Relaxed point defects in Zr3N2 (R-3c)

Each is one defect in a periodic cell, named by the atoms that it adds and removes. Nearby atoms may have rearranged, and its site needn't be the most stable one. Unless it was free, the lattice is the bulk crystal's, which may come from another functional.

Y in place of one Zr atom (N24YZr35), relaxed in r2SCAN:
60
Lattice="2.8232 8.1498 -5.2374 8.4696 1.63 5.2374 8.4696 -1.63 -5.2374" pbc="T T T"
N 11.255 6.513 -7.968
Zr 10.306 1.633 -6.551
Zr 7.551 3.219 -6.541
Zr 10.365 4.934 -6.542
Zr 7.473 6.52 -6.546
Y 13.168 6.52 -6.548
N 14.159 4.836 -5.27
N 8.463 4.89 -5.314
N 8.465 1.634 -5.156
N 5.642 6.522 -5.159
N 16.933 6.52 -5.156
N 11.257 6.527 -5.126
Zr 6.582 8.209 -3.955
Zr 9.456 0.008 -3.942
Zr 6.559 1.593 -3.928
Zr 12.214 1.609 -3.948
Zr 9.381 3.303 -3.928
Zr 15.041 3.276 -3.907
Zr 6.624 4.905 -3.918
Zr 12.282 4.888 -3.914
Zr 3.726 6.483 -3.949
Zr 9.373 6.482 -3.919
Zr 15.053 6.46 -3.901
Zr 12.198 8.185 -3.907
Zr 17.843 8.19 -3.938
N 5.642 3.262 -2.699
N 11.293 3.268 -2.702
N 16.946 3.257 -2.693
N 14.113 8.148 -2.696
N 8.463 8.151 -2.699
N 11.333 0.054 -2.586
N 5.641 -0.002 -2.543
N 2.831 4.9 -2.533
N 8.463 4.885 -2.533
N 14.115 4.883 -2.519
Zr 7.54 -0.048 -1.315
Zr 13.219 -0.021 -1.322
Zr 4.725 1.664 -1.316
Zr 10.38 1.693 -1.329
Zr 16.024 1.667 -1.307
Zr 7.485 3.245 -1.311
Zr 13.129 3.271 -1.303
Zr 4.735 4.829 -1.294
Zr 10.372 4.858 -1.307
Zr 7.573 6.543 -1.298
Zr 13.194 6.56 -1.304
Zr 10.303 8.15 -1.309
N 2.82 1.638 -0.099
N 8.479 1.616 -0.089
N 14.111 1.636 -0.084
N 11.292 6.52 -0.079
N 5.657 3.251 0.077
N 11.288 3.258 0.079
Zr 6.639 1.63 1.304
Zr 12.27 1.617 1.3
Zr 9.388 3.22 1.307
Zr 12.209 4.928 1.309
Zr 9.459 6.515 1.313
N 8.471 1.63 2.698
Zr 10.371 1.591 3.925
